Relaxed surfaces of LiMgTlSbNaSe4 (R3m)

Miller indices refer to the conventional cell with roughly a = 4.2 Å, c = 45.0 Å. A slab's termination, or an adsorbate's site, needn't be the most stable one. Unless it was free, the lattice is the bulk crystal's, which may come from another functional.

A (0001) slab (2 Li, 2 Mg, 2 Na, 2 Sb, 8 Se and 2 Tl atoms), relaxed in r2SCAN with the first 8 atoms held:
18
Lattice="4.2019 0 0 0 7.2779 0 0 0 29.9604" pbc="T T F"
Se 0 0 12.725
Se 2.101 3.639 12.725
Na 0 2.426 14.869
Na 2.101 6.065 14.869
Se 0 0 16.613
Se 2.101 3.639 16.613
Li 2.101 1.213 17.208
Li 0 4.852 17.208
Tl 0 7.256 7.637
Se 0 2.371 9.448
Se 2.101 6.095 9.519
Sb 2.101 1.259 10.943
Sb 0 4.975 11.296
Mg 2.101 3.688 19.106
Mg 0 7.236 19.159
Se 2.101 1.253 20.103
Se 0 4.824 20.09
Tl 0 2.509 22.04

A (11-20) slab (5 Li, 5 Mg, 5 Na, 5 Sb, 20 Se and 5 Tl atoms), relaxed in r2SCAN:
45
Lattice="7.2779 0 0 2.426 15.1404 0 0 0 23.2238" pbc="T T F"
Tl 2.668 2.261 7.083
Se 2.431 11.882 7.258
Li 7.304 12.456 7.334
Se 7.188 15.127 7.307
Se 2.375 7.779 7.49
Na 4.483 9.934 7.526
Se 4.63 4.394 7.61
Sb 7.601 6.289 7.602
Mg 9.507 14.295 7.688
Se 6.092 7.829 9.038
Sb 3.804 6.103 9.366
Na 8.523 9.984 9.363
Se 6.049 11.667 9.396
Li 3.621 12.36 9.448
Mg 6.109 14.247 9.443
Se 1.295 0.075 9.5
Tl 6.027 2.517 9.555
Se 1.182 4.731 9.627
Tl 2.53 2.463 11.612
Se 4.746 4.55 11.612
Sb 7.612 6.457 11.612
Se 2.278 8.076 11.612
Na 4.811 10.103 11.612
Se 2.452 11.803 11.612
Li 7.271 12.294 11.612
Mg 2.468 14.349 11.612
Se 7.251 15.043 11.612
Se 1.182 4.731 13.596
Se 1.295 0.075 13.724
Tl 6.027 2.517 13.669
Se 6.049 11.667 13.828
Li 3.621 12.36 13.776
Mg 6.109 14.247 13.781
Sb 3.804 6.103 13.858
Na 8.523 9.984 13.861
Se 6.092 7.829 14.186
Mg 9.507 14.295 15.536
Se 4.63 4.394 15.614
Sb 7.601 6.289 15.621
Se 2.375 7.779 15.734
Na 4.483 9.934 15.698
Li 7.304 12.456 15.89
Se 7.188 15.127 15.916
Se 2.431 11.882 15.966
Tl 2.668 2.261 16.141

A (0001) slab (1 Li, 1 Mg, 1 Na, 1 Sb, 4 Se and 1 Tl atoms), relaxed in r2SCAN with the first 4 atoms held:
9
Lattice="4.2019 0 0 -2.1009 3.6389 0 0 0 27.4561" pbc="T T F"
Sb 2.101 1.213 11.159
Se 0 0 12.725
Na 0 2.426 14.869
Se 0 0 16.613
Tl 0 0 7.606
Se 0 2.426 9.423
Li 2.101 1.213 17.357
Mg 0 0 19.32
Se 2.101 1.213 19.949

A (10-11) slab (3 Li, 3 Mg, 3 Na, 3 Sb, 12 Se and 3 Tl atoms), relaxed in r2SCAN with the first 11 atoms held:
27
Lattice="4.2019 0 0 -2.1009 15.1889 0 0 0 26.3154" pbc="T T F"
Tl 2.101 2.606 11.037
Na 0 10.138 11.651
Se 0 4.798 12.079
Se 0 0.207 12.446
Li 2.101 12.567 12.673
Sb 2.101 6.537 13.156
Mg 0 14.613 13.726
Se 0 12.071 13.93
Se 0 8.195 14.24
Tl 0 2.897 14.665
Na 2.101 10.429 15.278
Tl 0 2.125 7.536
Se 2.101 4.503 8.649
Se 2.101 0.042 8.761
Li 0 12.482 9.074
Sb 0 6.08 9.74
Mg 2.101 14.434 10.068
Se 2.101 11.888 10.207
Se 2.101 7.898 10.811
Se 2.101 5.006 15.634
Se 2.101 0.49 16.142
Li 0 12.729 16.35
Sb 0 6.871 16.571
Mg 2.101 14.7 17.09
Se 2.101 8.489 17.537
Se 2.101 12.338 17.724
Na 0 10.424 18.453

A (01-12) slab (6 Li, 6 Mg, 6 Na, 6 Sb, 24 Se and 6 Tl atoms), relaxed in r2SCAN with the first 20 atoms held:
54
Lattice="8.4038 0 0 0 15.3335 0 0 0 25.5993" pbc="T T F"
Sb 2.101 5.612 11.003
Sb 6.303 5.612 11.003
Tl 0 1.718 11.608
Tl 4.202 1.718 11.608
Li 2.101 11.585 11.96
Li 6.303 11.585 11.96
Se 0 6.966 12.449
Se 4.202 6.966 12.449
Se 2.101 14.387 12.409
Se 6.303 14.387 12.409
Se 2.101 3.601 13.138
Se 6.303 3.601 13.138
Se 0 10.806 13.064
Se 4.202 10.806 13.064
Mg 0 13.324 13.467
Mg 4.202 13.324 13.467
Na 2.101 8.891 13.985
Na 6.303 8.891 13.985
Sb 0 5.036 14.596
Sb 4.202 5.036 14.596
Tl 6.143 2.208 7.933
Tl 2.248 2.18 7.957
Sb 8.397 6.451 7.954
Li 0.007 12.532 8.393
Li 4.205 12.525 8.385
Se 0.012 15.235 8.803
Se 4.202 15.161 8.764
Se 1.992 7.596 9.057
Se 6.406 7.601 9.086
Se 2.104 11.622 9.339
Se 6.309 11.636 9.346
Se 8.387 4.211 9.401
Se 4.241 4.091 9.631
Mg 2.095 14.115 9.863
Mg 6.319 14.134 9.85
Na 4.204 9.709 10.14
Na 0.006 9.641 10.174
Tl 2.131 1.229 15.207
Tl 6.284 1.207 15.187
Li 4.229 10.871 15.56
Li 8.38 10.865 15.553
Se 6.279 6.483 15.805
Se 0.007 13.804 16.063
Se 4.202 13.787 16.064
Se 2.1 6.388 16.26
Se 2.1 10.118 16.75
Mg 2.099 12.585 16.687
Se 0.054 3.034 16.767
Se 4.184 3.088 16.765
Mg 6.311 12.65 16.761
Se 6.306 10.208 16.856
Na 4.292 8.192 17.224
Na 8.307 8.185 17.21
Sb 2.098 4.192 17.765

A (0001) slab (3 Li, 3 Mg, 3 Na, 3 Sb, 12 Se and 3 Tl atoms), relaxed in r2SCAN with the first 12 atoms held:
27
Lattice="7.2779 0 0 3.6389 6.3028 0 0 0 29.9604" pbc="T T F"
Se 0 0 12.725
Se 3.639 2.101 12.725
Se 7.278 4.202 12.725
Na 2.426 0 14.869
Na 6.065 2.101 14.869
Na 2.426 4.202 14.869
Se 0 0 16.613
Se 3.639 2.101 16.613
Se 7.278 4.202 16.613
Li 4.852 0 17.208
Li 1.213 2.101 17.208
Li 4.852 4.202 17.208
Tl 0 -0.001 7.692
Tl 3.639 2.101 7.692
Se 2.413 0.022 9.502
Se 6.052 2.079 9.502
Se 2.452 4.202 9.502
Sb 4.858 0.011 11.176
Sb 1.219 2.088 11.176
Sb 4.837 4.2 11.176
Mg 3.611 2.1 19.186
Mg 7.291 4.224 19.184
Mg 3.652 6.278 19.186
Se 4.869 0.03 20.015
Se 8.454 2.1 20.015
Se 4.869 4.17 20.015
Tl 6.065 2.101 22.016
